Relaxed surfaces of TiCd14Te16 (P-421m)

Miller indices refer to the conventional cell with roughly a = 6.5 Å, c = 51.0 Å. A slab's termination, or an adsorbate's site, needn't be the most stable one. Unless it was free, the lattice is the bulk crystal's, which may come from another functional.

A (001) slab (28 Cd, 32 Te and 2 Ti atoms), relaxed in r2SCAN+rVV10:
62
Lattice="6.4914 0 0 0 6.4914 0 0 0 65.6475" pbc="T T F"
Te 5.235 1.55 8.703
Te 1.256 4.941 8.703
Cd 3.246 3.246 9.426
Ti 0 3.246 10.165
Te 1.668 1.61 11.508
Te 4.823 4.881 11.508
Cd 0 0 13.156
Cd 3.246 3.246 13.204
Te 4.865 1.597 14.818
Te 1.626 4.894 14.818
Cd 0 3.246 16.427
Cd 3.246 0 16.483
Te 1.617 1.637 18.093
Te 4.874 4.854 18.093
Cd 0 0 19.722
Cd 3.246 3.246 19.738
Te 4.869 1.618 21.367
Te 1.622 4.873 21.367
Cd 3.246 0 23.008
Cd 0 3.246 23
Te 1.622 1.625 24.641
Te 4.869 4.867 24.641
Cd 0 0 26.276
Cd 3.246 3.246 26.278
Te 4.869 1.622 27.914
Te 1.623 4.869 27.914
Cd 0 3.246 29.55
Cd 3.246 0 29.551
Te 1.623 1.623 31.187
Te 4.869 4.868 31.187
Cd 0 0 32.824
Cd 3.246 3.246 32.824
Te 4.868 1.623 34.46
Te 1.623 4.869 34.46
Cd 3.246 0 36.098
Cd 0 3.246 36.096
Te 1.623 1.624 37.734
Te 4.869 4.868 37.734
Cd 0 0 39.369
Cd 3.246 3.246 39.371
Te 4.868 1.621 41.007
Te 1.624 4.87 41.007
Cd 3.246 0 42.647
Cd 0 3.246 42.64
Te 1.624 1.628 44.28
Te 4.868 4.864 44.28
Cd 0 0 45.909
Cd 3.246 3.246 45.926
Te 4.863 1.609 47.555
Te 1.629 4.883 47.555
Cd 3.246 0 49.221
Cd 0 3.246 49.164
Te 1.62 1.649 50.83
Te 4.872 4.843 50.83
Cd 0 0 52.444
Cd 3.246 3.246 52.492
Te 4.914 1.635 54.139
Te 1.577 4.856 54.139
Ti 3.246 0 55.483
Cd 0 0 56.221
Te 1.989 1.696 56.944
Te 4.502 4.796 56.944

A (001) slab (28 Cd, 32 Te and 2 Ti atoms), relaxed in r2SCAN+rVV10 with the first 48 atoms held:
62
Lattice="6.4914 0 0 0 6.4914 0 0 0 63.9858" pbc="T T F"
Cd 0 0 13.164
Cd 3.246 3.246 13.164
Te 4.85 1.605 14.805
Te 1.641 4.887 14.805
Cd 0 3.246 16.407
Cd 3.246 0 16.476
Te 1.61 1.635 18.08
Te 4.881 4.856 18.08
Cd 0 0 19.718
Cd 3.246 3.246 19.718
Te 4.866 1.62 21.356
Te 1.626 4.871 21.356
Cd 3.246 0 22.999
Cd 0 3.246 22.989
Te 1.621 1.625 24.633
Te 4.87 4.867 24.633
Cd 0 0 26.271
Cd 3.246 3.246 26.271
Te 4.868 1.622 27.909
Te 1.623 4.869 27.909
Cd 3.246 0 29.548
Cd 0 3.246 29.547
Te 1.623 1.623 31.186
Te 4.869 4.868 31.186
Cd 0 0 32.824
Cd 3.246 3.246 32.824
Te 4.868 1.623 34.462
Te 1.623 4.869 34.462
Cd 3.246 0 36.101
Cd 0 3.246 36.099
Te 1.622 1.623 37.738
Te 4.869 4.868 37.738
Cd 0 0 39.377
Cd 3.246 3.246 39.377
Te 4.867 1.621 41.015
Te 1.625 4.87 41.015
Cd 0 3.246 42.648
Cd 3.246 0 42.658
Te 1.62 1.626 44.291
Te 4.871 4.866 44.291
Cd 0 0 45.93
Cd 3.246 3.246 45.93
Te 4.856 1.61 47.568
Te 1.635 4.881 47.568
Cd 3.246 0 49.241
Cd 0 3.246 49.171
Te 1.605 1.641 50.842
Te 4.887 4.85 50.842
Cd 0 0 7.277
Cd 3.246 3.246 7.277
Te 4.914 1.668 8.913
Te 1.577 4.823 8.913
Ti 0 3.246 10.293
Te 1.657 1.589 11.494
Te 4.834 4.903 11.494
Cd 0 0 52.488
Cd 3.246 3.246 52.488
Te 4.943 1.697 54.17
Te 1.549 4.795 54.17
Ti 3.246 0 55.297
Te 2.266 0.98 57.476
Te 4.226 5.511 57.476
